Relaxed structures from a DFT study of interstitial Cl in amorphous In-Ga oxide (In:Ga = 3:1)

They can include metastable forms and reference structures, such as a clean host or a free molecule. Learned potentials proposed many of the starting structures, and made any amorphous part.

A periodic cell (ClGa18In54O108, charge -1), relaxed in r2SCAN:
181
Lattice="13.272 0 0 0 13.272 0 0 0 13.272" pbc="T T T"
O 8.701 7.331 0.012
O 5.176 12.957 0.24
O 8.703 4.681 0.338
O 9.174 9.852 0.279
O 3.261 2.31 0.383
O 5.931 2.372 0.421
O 3.69 5.234 0.405
O 11.421 2.787 0.486
O 1.116 6.971 0.501
O 3.498 10.436 0.751
In 12.124 0.553 0.883
Ga 7.4 6.143 0.943
O 5.864 7.402 0.858
Ga 12.752 10.706 0.919
In 9.535 11.759 0.974
In 12.784 4.218 1.178
In 6.99 0.762 1.318
O 11.332 5.811 1.279
In 12.564 7.595 1.325
O 6.271 10.486 1.251
In 9.634 2.862 1.525
In 4.726 3.731 1.504
Ga 9.117 8.604 1.645
O 1.528 4.008 1.667
In 4.218 12.085 1.926
In 2.026 1.891 2.002
O 6.475 4.806 1.975
In 4.923 8.971 1.967
O 11.398 11.401 1.968
In 2.328 6.001 2.08
O 0.093 9.476 2.159
O 10.851 8.336 2.311
O 0.276 0.777 2.44
O 10.677 1.112 2.464
O 8.47 6.924 2.514
O 3.171 7.938 2.638
O 8.405 12.364 2.632
O 8.033 2.006 2.711
Ga 10.125 6.011 2.679
O 5.796 -0.001 2.928
O 2.917 0.102 3.048
O 9.4 4.353 3.038
O 3.728 2.772 3.062
O 12.254 3.742 3.097
O 0.488 6.693 3.124
O 8.266 9.42 3.14
In 6.917 11.069 3.312
O 3.852 5.369 3.48
O 4.811 10.707 3.472
In 7.444 3.871 3.587
In 11.611 10.088 3.635
O 5.899 8.044 3.719
In 1.504 8.696 3.728
In 12.141 1.861 3.872
O 1.999 10.769 3.919
In 9.12 0.476 3.994
In 1.05 12.693 4.024
In 4.737 1.281 4.199
Ga 7.689 7.911 4.16
In 12.901 5.154 4.414
O 10.852 6.196 4.411
Ga 3.553 3.945 4.683
In 4.416 7.003 4.695
O 5.883 3.158 4.772
O 12.516 11.779 4.751
O 1.602 4.348 4.936
O 0.447 1.143 5.031
O 13.101 9.104 5.047
O 7.868 6.129 5.139
O 10.401 9.322 5.123
In 3.613 11.348 5.13
O 10.754 1.052 5.178
O 7.723 1.038 5.438
O 9.695 11.967 5.421
Ga 9.558 5.348 5.516
O 2.575 7.719 5.475
O 3.297 2.29 5.6
O 7.093 11.069 5.567
O 9.051 3.617 5.664
O 4.657 13.094 5.761
O 12.215 3.531 5.881
In 11.506 7.787 5.925
O 7.968 8.668 5.913
Ga 9.027 10.307 5.982
Ga 11.307 12.616 6.092
In 1.069 2.644 6.227
O 3.908 5.179 6.202
O 13.062 6.351 6.208
Ga 0.254 10.554 6.191
O 1.641 11.883 6.235
In 7.244 2.834 6.546
In 1.877 5.837 6.47
O 5.494 7.431 6.536
O 4.252 10.037 6.524
In 6.694 12.922 6.481
In 10.431 2.334 6.844
Ga 7.019 6.428 6.833
In 6.221 9.432 6.815
O 10.349 6.109 7.02
O 12.172 11.277 7.264
In 3.9 1.344 7.432
O 6.537 4.672 7.359
In 2.977 8.731 7.424
O 11.412 0.568 7.552
O 5.966 1.536 7.642
In 12.229 4.915 7.623
O 0.989 4.189 7.745
O 1.082 9.631 7.686
Ga 4.742 4.664 7.837
O 1.724 1.382 7.86
O 11.371 8.528 7.921
O 9.328 10.426 7.888
O 8.649 2.29 8.131
O 1.942 6.983 8.174
In 1.56 12.574 8.176
O 3.735 3.251 8.358
O 7.797 7.035 8.379
O 11.1 3.463 8.476
Ga 11.146 10.351 8.516
O 7.062 12.534 8.468
O 3.601 12.748 8.513
In 0.136 8.081 8.81
O 6.011 10.096 8.791
In 9.878 7.109 8.892
O 12.176 6.343 9.225
In 1.836 3.052 9.335
O 4.926 5.86 9.255
O 3.725 8.557 9.381
In 7.167 1.36 9.468
In 5.24 11.997 9.49
In 11.668 0.405 9.556
In 8.631 11.566 9.55
O 10.803 11.719 9.81
In 9.625 3.526 9.88
O 0.417 12.488 9.942
In 3.05 6.595 9.971
O 13.238 1.869 10.143
In 6.88 6.061 10.117
O 12.372 9.539 10.054
Ga 5.273 9.098 10.167
O 8.997 5.72 10.391
O 8.52 0.138 10.498
O 7.685 3.19 10.519
O 1.931 4.865 10.556
O 9.819 8.538 10.564
O 5.637 0.416 10.671
O 1.036 7.468 10.707
O 10.564 1.674 10.879
In 13.083 5.75 11.046
O 6.466 7.978 10.98
O 2.543 2.124 11.078
O 7.621 10.654 11.143
Cl 4.869 3.568 11.176
O 11.163 4.459 11.214
O 4.835 10.677 11.264
In 0.007 10.947 11.3
Ga 11.424 8.655 11.436
In 1.221 0.585 11.475
O 1.887 10.104 11.647
In 12.187 2.725 11.776
O 3.745 7.388 11.873
In 8.19 8.823 11.886
Ga 9.302 0.661 12.049
O 2.928 12.815 11.957
In 4.373 1.183 12.168
O 11.737 7.029 12.206
O 6.509 5.582 12.337
Ga 3.291 11.084 12.317
In 10.007 5.788 12.395
In 1.923 8.238 12.434
In 7.239 3.51 12.512
In 2.355 3.842 12.465
O 0.279 4.332 12.495
In 6.437 11.476 12.659
O 12.341 9.555 12.777
Ga 4.935 6.446 12.872
O 10.652 12.99 12.938
O 0.313 1.567 13.017
O 8.618 1.988 13.142
O 0.108 12.058 13.128
O 7.978 12.762 13.21

A periodic cell (ClGa18In54O108, charge -1), relaxed in HSE06:
181
Lattice="13.272 0 0 0 13.272 0 0 0 13.272" pbc="T T T"
O 8.694 7.336 -0.001
O 5.169 12.952 0.217
O 8.696 4.693 0.307
O 9.154 9.852 0.301
O 3.242 2.302 0.373
O 5.937 2.38 0.411
O 3.678 5.223 0.416
O 11.429 2.792 0.481
O 1.101 6.983 0.539
O 3.521 10.48 0.771
In 12.14 0.506 0.868
Ga 7.402 6.142 0.932
O 5.847 7.388 0.867
Ga 12.729 10.663 0.921
In 9.527 11.752 0.99
In 12.777 4.214 1.172
In 6.962 0.762 1.297
O 11.364 5.825 1.325
O 6.266 10.476 1.263
In 9.645 2.799 1.492
In 4.721 3.717 1.473
In 12.593 7.582 1.455
O 1.514 4.011 1.668
Ga 9.138 8.585 1.653
In 4.236 12.102 1.938
In 2.037 1.904 2.016
O 6.47 4.787 1.956
In 4.924 8.969 1.981
O 11.396 11.387 1.97
In 2.324 6.007 2.094
O 0.114 9.486 2.19
O 10.876 8.407 2.315
O 0.296 0.773 2.415
O 10.699 1.082 2.446
O 8.497 6.895 2.499
O 3.159 7.959 2.637
O 8.052 1.947 2.678
Ga 10.105 5.926 2.68
O 8.421 12.315 2.669
O 5.78 0.039 2.906
O 2.922 0.117 3.043
O 9.388 4.275 2.996
O 3.732 2.802 3.055
O 12.278 3.726 3.102
O 8.25 9.38 3.138
O 0.504 6.691 3.166
In 6.93 11.039 3.321
In 7.443 3.8 3.522
O 3.818 5.399 3.51
O 4.831 10.727 3.482
O 5.888 8.028 3.727
In 11.618 10.105 3.656
In 12.15 1.838 3.837
In 1.527 8.725 3.752
In 9.134 0.448 3.994
O 2.019 10.793 3.957
In 1.064 12.703 4.025
In 4.73 1.303 4.191
Ga 7.679 7.906 4.175
In 12.885 5.14 4.425
O 10.838 6.166 4.402
Ga 3.502 3.967 4.682
In 4.41 7.01 4.72
O 5.941 3.118 4.75
O 12.533 11.799 4.75
O 0.478 1.176 4.989
O 1.585 4.354 4.961
O 13.112 9.123 5.058
O 10.416 9.321 5.14
In 3.637 11.363 5.143
O 10.768 1.058 5.16
O 7.888 6.174 5.163
O 9.714 11.959 5.423
O 7.779 1.032 5.456
Ga 9.553 5.374 5.547
O 2.578 7.726 5.491
O 3.314 2.31 5.59
O 7.082 11.096 5.571
O 9.07 3.642 5.683
O 4.667 13.112 5.744
O 12.229 3.537 5.9
In 11.518 7.798 5.942
O 7.949 8.712 5.913
Ga 9.037 10.31 5.997
Ga 11.317 12.619 6.089
In 1.045 2.652 6.234
O 3.888 5.187 6.213
O 13.052 6.349 6.203
Ga 0.262 10.561 6.215
O 1.637 11.888 6.271
In 7.266 2.838 6.532
In 1.865 5.853 6.479
O 5.502 7.447 6.537
O 4.238 10.023 6.515
In 6.702 12.946 6.475
In 10.432 2.336 6.83
Ga 7.011 6.435 6.84
In 6.211 9.457 6.812
O 10.361 6.145 7.027
O 6.526 4.674 7.319
O 12.158 11.27 7.255
In 3.916 1.371 7.419
In 2.967 8.738 7.441
O 11.424 0.58 7.536
O 5.978 1.55 7.62
In 12.231 4.917 7.628
O 1.073 9.606 7.694
O 1.739 1.406 7.848
O 0.987 4.194 7.75
Ga 4.747 4.67 7.833
O 11.372 8.532 7.941
O 9.321 10.433 7.9
O 8.649 2.281 8.124
O 1.945 6.986 8.184
In 1.588 12.612 8.186
O 3.75 3.256 8.361
O 11.064 3.489 8.448
O 7.798 7.032 8.379
Ga 11.14 10.359 8.518
O 7.058 12.547 8.46
O 3.621 12.777 8.491
In 0.131 8.079 8.828
O 5.981 10.126 8.781
In 9.869 7.119 8.896
O 12.195 6.333 9.219
In 1.855 3.071 9.326
O 4.933 5.85 9.262
O 3.738 8.546 9.383
In 11.674 0.402 9.535
In 7.164 1.367 9.457
In 5.241 12.025 9.489
In 8.622 11.583 9.551
O 10.788 11.743 9.783
In 9.619 3.505 9.87
O 0.441 12.466 9.938
In 3.057 6.592 9.97
O 13.225 1.857 10.123
In 6.873 6.106 10.125
O 12.376 9.551 10.068
Ga 5.273 9.127 10.165
O 8.982 5.724 10.373
O 8.48 0.133 10.516
O 7.691 3.175 10.517
O 5.606 0.455 10.635
O 1.94 4.867 10.559
O 9.826 8.534 10.571
O 1.02 7.451 10.713
O 10.562 1.647 10.859
In 13.066 5.733 11.043
O 6.475 8.015 10.972
O 2.526 2.135 11.068
Cl 4.857 3.557 11.202
O 11.139 4.428 11.204
O 7.627 10.664 11.153
O 4.837 10.7 11.264
In 0.046 10.927 11.312
In 1.216 0.593 11.439
Ga 11.438 8.635 11.437
O 1.904 10.08 11.695
In 12.17 2.707 11.765
O 3.718 7.357 11.883
In 8.207 8.839 11.888
O 2.908 12.814 11.935
Ga 9.299 0.653 12.042
In 4.354 1.173 12.151
O 11.704 6.986 12.155
O 6.492 5.588 12.317
In 9.975 5.788 12.347
Ga 3.298 11.094 12.334
In 1.898 8.201 12.434
In 7.239 3.515 12.497
In 2.347 3.84 12.457
O 0.273 4.315 12.483
In 6.443 11.46 12.681
O 12.362 9.52 12.774
Ga 4.921 6.435 12.882
O 0.263 1.523 12.964
O 10.625 12.986 12.959
O 8.615 1.992 13.114
O 0.08 12.018 13.134
O 7.964 12.756 13.243
